Relaxed structures: Ba2IrO6

Biaxial strain was applied to Ba2IrO6 in the (110) plane. Positive strain is tensile. Indices refer to the conventional cell of the ordered crystal (Fm-3m). The atoms and the rest of the lattice relaxed, so that the only stress is the imposed one.

Ba2IrO6 (Fm-3m), relaxed in r2SCAN+SOC:
{"group": "Fm-3m", "cell": {"a": 8.174}, "sites": [["Ba", "8c", 0.25, 0.25, 0.25], ["Ir", "4a", 0, 0, 0], ["O", "24e", 0, 0, 0.2281]]}

Ba2IrO6 (Fm-3m), relaxed in HISS:
{"group": "Fm-3m", "cell": {"a": 8.147}, "sites": [["Ba", "8c", 0.25, 0.25, 0.25], ["Ir", "4a", 0, 0, 0], ["O", "24e", 0, 0, 0.2243]]}

Ba2IrO6 (Fm-3m), +1.5% biaxial strain in the (110) plane, relaxed in r2SCAN (doubtful):
{"group": "Immm", "cell": {"a": 5.701, "b": 5.864, "c": 8.293}, "sites": [["Ba", "4j", 0, 0.5, 0.2476], ["Ir", "2a", 0, 0, 0], ["O", "4i", 0, 0, 0.2256], ["O", "8n", 0.2307, 0.2252, 0]]}

Ba2IrO6 (Fm-3m), +1.5% biaxial strain in the (110) plane, relaxed in PBEsol:
{"group": "Immm", "cell": {"a": 5.634, "b": 5.799, "c": 8.2}, "sites": [["Ba", "4j", 0, 0.5, 0.2475], ["Ir", "2a", 0, 0, 0], ["O", "4i", 0, 0, 0.2283], ["O", "8n", 0.2337, 0.228, 0]]}

Ba2IrO6 (Fm-3m), +1.5% biaxial strain in the (110) plane, relaxed in r2SCAN+SOC:
{"group": "Immm", "cell": {"a": 5.703, "b": 5.866, "c": 8.296}, "sites": [["Ba", "4j", 0, 0.5, 0.2476], ["Ir", "2a", 0, 0, 0], ["O", "4i", 0, 0, 0.2254], ["O", "8n", 0.2306, 0.225, 0]]}

Ba2IrO6 (Fm-3m), +1.5% biaxial strain in the (110) plane, relaxed in HISS (doubtful: the cells may be in different spin or electronic states, so their differences needn't come from the stated change):
{"group": "Immm", "cell": {"a": 5.678, "b": 5.847, "c": 8.269}, "sites": [["Ba", "4j", 0, 0.5, 0.2468], ["Ir", "2a", 0, 0, 0], ["O", "4i", 0, 0, 0.2231], ["O", "8n", 0.2248, 0.222, 0]]}

Ba2IrO6 (Fm-3m), +1.5% biaxial strain in the (110) plane, relaxed in HSE06 (doubtful: the cells may be in different spin or electronic states, so their differences needn't come from the stated change):
{"group": "Immm", "cell": {"a": 5.704, "b": 5.873, "c": 8.306}, "sites": [["Ba", "4j", 0, 0.5, 0.2477], ["Ir", "2a", 0, 0, 0], ["O", "4i", 0, 0, 0.2236], ["O", "8n", 0.2273, 0.2227, 0]]}

Ba2IrO6 (Fm-3m), +3% biaxial strain in the (110) plane, relaxed in r2SCAN (doubtful):
{"group": "Immm", "cell": {"a": 5.633, "b": 5.951, "c": 8.416}, "sites": [["Ba", "4j", 0, 0.5, 0.2457], ["Ir", "2a", 0, 0, 0], ["O", "4i", 0, 0, 0.2229], ["O", "8n", 0.2329, 0.2222, 0]]}

Ba2IrO6 (Fm-3m), +3% biaxial strain in the (110) plane, relaxed in PBEsol:
{"group": "Immm", "cell": {"a": 5.567, "b": 5.884, "c": 8.322}, "sites": [["Ba", "4j", 0, 0.5, 0.2456], ["Ir", "2a", 0, 0, 0], ["O", "4i", 0, 0, 0.2256], ["O", "8n", 0.2359, 0.225, 0]]}

Ba2IrO6 (Fm-3m), +3% biaxial strain in the (110) plane, relaxed in r2SCAN+SOC:
{"group": "Immm", "cell": {"a": 5.636, "b": 5.953, "c": 8.419}, "sites": [["Ba", "4j", 0, 0.5, 0.2457], ["Ir", "2a", 0, 0, 0], ["O", "4i", 0, 0, 0.2228], ["O", "8n", 0.2327, 0.222, 0]]}

Ba2IrO6 (Fm-3m), +3% biaxial strain in the (110) plane, relaxed in HSE06 (doubtful: the cells may be in different spin or electronic states, so their differences needn't come from the stated change):
{"group": "Immm", "cell": {"a": 5.635, "b": 5.96, "c": 8.428}, "sites": [["Ba", "4j", 0, 0.5, 0.2459], ["Ir", "2a", 0, 0, 0], ["O", "4i", 0, 0, 0.2211], ["O", "8n", 0.2292, 0.2198, 0]]}

Ba2IrO6 (Fm-3m), +4.5% biaxial strain in the (110) plane, relaxed in r2SCAN (doubtful):
{"group": "Immm", "cell": {"a": 5.574, "b": 6.037, "c": 8.538}, "sites": [["Ba", "4j", 0, 0.5, 0.2443], ["Ir", "2a", 0, 0, 0], ["O", "4i", 0, 0, 0.2204], ["O", "8n", 0.2348, 0.2192, 0]]}

Ba2IrO6 (Fm-3m), +4.5% biaxial strain in the (110) plane, relaxed in PBEsol:
{"group": "Immm", "cell": {"a": 5.507, "b": 5.97, "c": 8.443}, "sites": [["Ba", "4j", 0, 0.5, 0.2443], ["Ir", "2a", 0, 0, 0], ["O", "4i", 0, 0, 0.223], ["O", "8n", 0.2379, 0.222, 0]]}

Ba2IrO6 (Fm-3m), +4.5% biaxial strain in the (110) plane, relaxed in r2SCAN+SOC:
{"group": "Immm", "cell": {"a": 5.576, "b": 6.04, "c": 8.541}, "sites": [["Ba", "4j", 0, 0.5, 0.2443], ["Ir", "2a", 0, 0, 0], ["O", "4i", 0, 0, 0.2203], ["O", "8n", 0.2346, 0.219, 0]]}

Ba2IrO6 (Fm-3m), +4.5% biaxial strain in the (110) plane, relaxed in HISS (doubtful: the cells may be in different spin or electronic states, so their differences needn't come from the stated change):
{"group": "Immm", "cell": {"a": 5.553, "b": 6.02, "c": 8.513}, "sites": [["Ba", "4j", 0, 0.5, 0.2433], ["Ir", "2a", 0, 0, 0], ["O", "4i", 0, 0, 0.218], ["O", "8n", 0.2288, 0.2161, 0]]}

Ba2IrO6 (Fm-3m), +4.5% biaxial strain in the (110) plane, other dimensions held, relaxed in r2SCAN (doubtful):
{"group": "Immm", "cell": {"a": 5.777, "b": 6.037, "c": 8.538}, "sites": [["Ba", "4j", 0, 0.5, 0.2484], ["Ir", "2a", 0, 0, 0], ["O", "4i", 0, 0, 0.22], ["O", "8n", 0.2279, 0.219, 0]]}

Ba2IrO6 (Fm-3m), +4.5% biaxial strain in the (110) plane, other dimensions held, relaxed in PBEsol:
{"group": "Immm", "cell": {"a": 5.713, "b": 5.97, "c": 8.443}, "sites": [["Ba", "4j", 0, 0.5, 0.2485], ["Ir", "2a", 0, 0, 0], ["O", "4i", 0, 0, 0.2225], ["O", "8n", 0.2308, 0.2217, 0]]}

Ba2IrO6 (Fm-3m), +4.5% biaxial strain in the (110) plane, other dimensions held, relaxed in r2SCAN+SOC:
{"group": "Immm", "cell": {"a": 5.78, "b": 6.04, "c": 8.541}, "sites": [["Ba", "4j", 0, 0.5, 0.2484], ["Ir", "2a", 0, 0, 0], ["O", "4i", 0, 0, 0.2198], ["O", "8n", 0.2278, 0.2188, 0]]}

Ba2IrO6 (Fm-3m), +4.5% biaxial strain in the (110) plane, other dimensions held, relaxed in HISS (doubtful: the cells may be in different spin or electronic states, so their differences needn't come from the stated change):
{"group": "Immm", "cell": {"a": 5.761, "b": 6.02, "c": 8.513}, "sites": [["Ba", "4j", 0, 0.5, 0.251], ["Ir", "2a", 0, 0, 0], ["O", "4i", 0, 0, 0.2177], ["O", "8n", 0.2249, 0.2126, 0]]}

Ba2IrO6 (Fm-3m), +4.5% biaxial strain in the (110) plane, other dimensions held, relaxed in HSE06 (doubtful: the cells may be in different spin or electronic states, so their differences needn't come from the stated change):
{"group": "Immm", "cell": {"a": 5.786, "b": 6.047, "c": 8.551}, "sites": [["Ba", "4j", 0, 0.5, 0.2514], ["Ir", "2a", 0, 0, 0], ["O", "4i", 0, 0, 0.2185], ["O", "8n", 0.2259, 0.2145, 0]]}
